Relaxed surfaces of AgAsSe2Ba4 (P4/mmm)

Miller indices refer to the conventional cell with roughly a = 6.7 Å, c = 6.6 Å. A slab's termination, or an adsorbate's site, needn't be the most stable one. Unless it was free, the lattice is the bulk crystal's, which may come from another functional.

A (001) slab (2 Ag, 2 As, 8 Ba and 4 Se atoms), relaxed in r2SCAN+rVV10 with the first 8 atoms held:
16
Lattice="6.6362 0 0 0 6.6362 0 0 0 25.8386" pbc="T T F"
Ba 0 0 11.246
Se 3.318 0 11.246
Se 0 3.318 11.246
Ba 3.318 3.318 11.246
Ag 0 0 14.592
Ba 3.318 0 14.592
Ba 0 3.318 14.592
As 3.318 3.318 14.592
Ag 0 0 7.798
As 3.318 3.318 7.928
Ba 3.318 0 8.008
Ba 0 3.318 8.008
Ba 3.318 3.318 17.756
Se 3.318 0 17.895
Se 0 3.318 17.895
Ba 0 0 18.123

A (100) slab (2 Ag, 2 As, 8 Ba and 4 Se atoms), relaxed in r2SCAN+rVV10 with the first 8 atoms held:
16
Lattice="6.6362 0 0 0 6.6924 0 0 0 25.7544" pbc="T T F"
Ba 0 0 11.218
As 3.318 0 11.218
Se 0 3.346 11.218
Ba 3.318 3.346 11.218
Ag 0 0 14.536
Ba 3.318 0 14.536
Ba 0 3.346 14.536
Se 3.318 3.346 14.536
Ag 0 0 7.707
Se 3.318 3.346 7.831
Ba 3.318 0 8.12
Ba 0 3.346 8.076
As 3.318 0 17.72
Se 0 3.346 17.709
Ba 3.318 3.346 17.772
Ba 0 0 18.137

A (110) slab (3 Ag, 3 As, 12 Ba and 6 Se atoms), relaxed in r2SCAN+rVV10:
24
Lattice="6.6924 0 0 0 9.3851 0 0 0 29.8776" pbc="T T F"
Ba 0 7.391 8.033
Se 3.346 6.954 8.092
Ag 0 4.399 9.838
Ba 3.346 9.33 10.326
Ba 3.346 4.849 10.378
As 0 9.363 10.391
Ba 0 2.382 12.543
Se 3.346 2.372 12.548
Ba 0 6.923 12.532
Se 3.346 7.064 12.647
Ba 3.346 0.053 14.939
As 0 4.668 14.939
Ba 3.346 4.676 14.939
Ag 0 9.339 14.939
Se 3.346 7.064 17.23
Ba 0 2.382 17.335
Se 3.346 2.372 17.329
Ba 0 6.923 17.345
Ba 3.346 4.849 19.499
As 0 9.363 19.487
Ba 3.346 9.33 19.551
Ag 0 4.399 20.04
Se 3.346 6.954 21.785
Ba 0 7.391 21.844
